Relaxed point defects in Cd2MnMgTe4 (I-4)

Each is one defect in a periodic cell, named by the atoms that it adds and removes. Nearby atoms may have rearranged, and its site needn't be the most stable one. Unless it was free, the lattice is the bulk crystal's, which may come from another functional.

One interstitial H atom (Cd8HMg4Mn4Te16, net moment 1 μB), relaxed in r2SCAN with the lattice free:
33
Lattice="3.2313 3.2604 6.4749 -9.72 3.2273 6.5045 3.1852 -3.1636 19.3991" pbc="T T T"
Te -1.613 1.605 4.877
Mn -0.039 0.041 6.479
Cd -9.655 3.205 6.525
Te -4.957 1.706 8.08
Te 1.507 1.663 8.054
Mg -0.018 3.327 9.696
Mg -6.477 3.291 9.813
Te 1.597 -1.63 11.346
Te -1.672 1.746 11.301
Te -4.741 4.718 11.499
Cd -0.047 0.077 12.914
Mn -3.132 3.135 13.12
H -2.224 2.22 14.028
Te 1.619 1.719 14.539
Te -4.927 1.694 14.552
Mg -3.307 0.092 16.155
Mg 3.181 0.079 16.177
Cd -6.562 3.31 16.22
Cd -0.073 3.332 16.156
Te 1.573 -1.495 17.835
Te -1.647 1.631 17.802
Te -4.944 4.973 17.851
Mn -0.034 0.091 19.399
Cd -3.322 3.253 19.424
Te 1.493 1.709 20.998
Te -4.984 1.634 21.065
Cd 3.179 0.13 22.648
Cd -3.307 0.036 22.725
Te -1.717 1.796 24.285
Cd -0.054 0.139 25.866
Mn -3.298 3.313 25.926
Te -4.851 1.739 27.541
Te 1.606 1.792 27.47
